Relaxed structures: Pm-3m Sr3SnO(110) on Ama2 Sr2GeSe4(010)

2 cells of Sr3SnO(110) on 1 of Sr2GeSe4(010), with [1-10] along [001]; the film is strained by +2.5% and +0.3% in the plane and −0.5% along its normal. The learned potential PET-MAD placed the film on the substrate, for up to three pairs of terminations. DFT then relaxed up to 6 Å on each side of the interface, with the rest of the substrate held and the rest of the film rigid, and the same atoms of each slab alone.

The interface (8 Ge, 8 O, 32 Se, 8 Sn and 40 Sr atoms), relaxed in r2SCAN+rVV10:
96
Lattice="7.4389 0 0 0 10.2944 0 0 0 48" pbc="T T F"
Sr 0.286 0.104 6.521
Se 5.981 2.559 6.638
Se 1.189 7.544 6.596
Sr 3.903 7.481 8.037
Se 2.924 4.494 8.136
Se 2.708 0.74 8.183
Ge 4.27 2.562 8.232
Ge 0.185 7.567 8.754
Se 6.202 9.454 8.855
Se 6.27 5.707 9.004
Sr 0.462 3.074 9.168
Se 5.234 2.413 10.4
Se 1.916 7.646 10.401
Sr 3.89 5.057 11.21
Sr 3.647 10.262 11.169
Se 1.979 2.574 11.905
Se 5.119 7.721 11.967
Sr 0.406 7.721 13.184
Se 6.375 0.625 13.469
Se 6.375 4.522 13.469
Ge 0.275 2.574 13.552
Se 2.655 5.773 14.148
Ge 3.994 7.721 14.064
Se 2.655 9.669 14.148
Sr 4.126 2.574 14.432
Se 1.399 2.574 15.649
Se 5.699 7.721 15.712
Sr 0.002 0 16.448
Sr 0.002 5.147 16.448
Se 5.699 2.574 17.185
Se 1.399 7.721 17.247
Sr 4.126 7.721 18.464
Se 2.655 0.625 18.748
Se 2.655 4.522 18.748
Ge 3.994 2.574 18.832
Ge 0.275 7.721 19.344
Se 6.375 5.773 19.427
Se 6.375 9.669 19.427
Sr 0.406 2.574 19.712
Se 5.119 2.574 20.929
Se 1.979 7.721 20.991
Sr 3.409 5.068 21.657
Sr 3.84 10.205 21.692
Se 1.712 2.529 22.37
Se 5.166 7.381 22.539
Sr 0.419 8.108 23.712
Se 6.146 0.38 23.985
Ge 0.698 1.693 24.552
Sr 3.912 2.538 24.563
Se 2.499 10.048 24.684
Se 2.869 5.579 24.799
Ge 4.262 7.708 24.753
Se 6.578 7.329 26.349
Se 6.084 2.833 26.647
Sr 0.779 4.893 27.015
Sr 4.682 10.091 26.998
Se 2.54 2.434 27.468
Sr 4.531 5.251 27.472
Sr 0.071 7.84 29.136
Sr 7.417 2.249 29.235
O 0.025 5.153 29.391
Sn 3.649 7.687 29.613
O 7.348 10.188 29.713
Sn 3.843 2.531 29.769
Sr 1.832 5.124 31.023
Sr 5.697 5.177 31.087
Sr 1.835 10.202 31.132
Sr 5.536 10.112 31.198
Sr 3.63 2.533 33.026
Sn 7.356 2.521 33.019
Sr 3.621 7.624 33.039
O 3.628 5.086 33.067
Sn 7.38 7.643 33.079
O 3.621 10.224 33.09
Sr 1.764 5.08 34.784
Sr 5.484 5.08 34.784
Sr 1.764 10.227 34.784
Sr 5.484 10.227 34.784
Sn 3.694 2.51 36.59
Sr 7.291 2.51 36.568
O 7.351 5.08 36.566
Sn 3.694 7.657 36.59
Sr 7.291 7.657 36.568
O 7.351 10.227 36.566
Sr 1.901 5.083 38.209
Sr 1.901 10.23 38.209
Sr 5.612 5.082 38.625
Sr 5.612 10.229 38.625
Sn 0.017 2.511 40.084
Sn 0.017 7.658 40.084
Sr 3.727 2.511 40.245
O 3.361 5.084 40.19
Sr 3.727 7.658 40.245
O 3.361 10.232 40.19
Sr 1.352 5.085 41.604
Sr 1.352 10.232 41.604

The strained slab of Pm-3m Sr3SnO(110) alone (8 O, 8 Sn and 24 Sr atoms), relaxed in r2SCAN+rVV10:
40
Lattice="7.4389 0 0 0 10.2944 0 0 0 26.88" pbc="T T F"
Sr 4.755 5.076 6.616
Sr 4.759 10.222 6.617
Sr 7.115 2.506 8.023
Sr 7.114 7.648 8.024
Sn 3.426 2.502 8.15
O 6.741 5.074 8.051
O 6.744 10.221 8.053
Sn 3.426 7.649 8.151
Sr 1.558 5.075 9.616
Sr 1.554 10.223 9.61
Sr 5.295 5.075 10.012
Sr 5.295 10.224 10.012
Sn 7.106 2.502 11.623
Sn 7.105 7.649 11.623
Sr 3.252 2.501 11.655
O 3.296 5.075 11.661
Sr 3.253 7.65 11.654
O 3.297 10.223 11.663
Sr 1.427 5.074 13.441
Sr 5.146 5.074 13.441
Sr 1.427 10.221 13.441
Sr 5.146 10.221 13.441
Sn 3.356 2.504 15.247
Sr 6.954 2.504 15.225
O 7.013 5.074 15.223
Sn 3.356 7.651 15.247
Sr 6.954 7.651 15.225
O 7.013 10.221 15.223
Sr 1.564 5.077 16.866
Sr 1.564 10.224 16.866
Sr 5.275 5.076 17.282
Sr 5.275 10.223 17.282
Sn 7.119 2.505 18.74
Sn 7.119 7.652 18.74
O 3.023 5.078 18.846
O 3.023 10.226 18.846
Sr 3.39 2.505 18.901
Sr 3.39 7.652 18.901
Sr 1.014 5.079 20.261
Sr 1.014 10.226 20.261
